Relaxed point defects in MnMg3Te4 (Pmn21)

Each is one defect in a periodic cell, named by the atoms that it adds and removes. Nearby atoms may have rearranged, and its site needn't be the most stable one. Unless it was free, the lattice is the bulk crystal's, which may come from another functional.

One Mn vacancy (Mg24Mn7Te32, net moment 3 μB), relaxed in r2SCAN+rVV10:
63
Lattice="-9.0664 -7.8466 -7.3986 -18.1327 0 0 9.0664 7.8466 -7.3986" pbc="T T T"
Te -18.131 -1.317 -12.055
Te -9.061 -1.341 -12.103
Te -13.591 -1.262 -12.014
Te -4.541 -1.255 -12.016
Te -11.334 2.576 -11.984
Te -6.796 2.572 -11.979
Te -2.296 2.622 -12.013
Te 2.294 2.628 -12.021
Mg -20.413 -2.604 -11.096
Mg -15.849 -2.609 -11.098
Mg -11.321 -2.61 -11.085
Mg -6.805 -2.619 -11.074
Mn -13.609 1.327 -11.112
Mn -4.526 1.325 -11.111
Mg 0.004 1.313 -11.122
Mg -9.071 1.219 -11.02
Te -22.683 -6.519 -8.359
Te -13.572 -6.51 -8.366
Te -13.6 1.332 -8.375
Te -4.531 1.328 -8.377
Te -2.232 5.259 -8.357
Te 2.234 5.267 -8.367
Te -18.129 -6.564 -8.318
Te -9.056 -6.604 -8.325
Te -20.395 -2.589 -8.288
Te -15.861 -2.59 -8.289
Te -11.185 -2.556 -8.305
Te -6.959 -2.546 -8.306
Te 0.002 1.251 -8.32
Te -11.285 5.222 -8.3
Te -6.847 5.216 -8.297
Te -9.072 1.13 -8.215
Mg -20.399 -5.248 -7.387
Mg -15.863 -5.247 -7.385
Mg -11.287 -5.195 -7.413
Mg -6.822 -5.18 -7.424
Mn -18.129 -1.323 -7.411
Mg -13.511 -1.273 -7.397
Mg -4.625 -1.288 -7.411
Mg -11.305 2.565 -7.376
Mg -6.833 2.558 -7.379
Mg -2.258 2.628 -7.422
Mg 2.262 2.634 -7.426
Mn -9.065 6.526 -7.393
Mg -4.534 6.544 -7.416
Mn 0.001 6.542 -7.434
Mg 4.535 6.548 -7.42
Te -9.079 -1.252 -4.891
Te -18.135 -1.327 -4.681
Te -13.61 -1.266 -4.606
Te -4.53 -1.262 -4.613
Te -11.366 2.608 -4.585
Te -6.771 2.598 -4.585
Te -2.303 2.599 -4.622
Te 2.294 2.602 -4.631
Mg -11.268 -2.544 -3.773
Mg -6.881 -2.542 -3.787
Mg -20.405 -2.627 -3.701
Mg -15.865 -2.627 -3.698
Mg -9.074 1.238 -3.721
Mn -13.606 1.317 -3.702
Mn -4.532 1.312 -3.704
Mg 0.001 1.295 -3.724
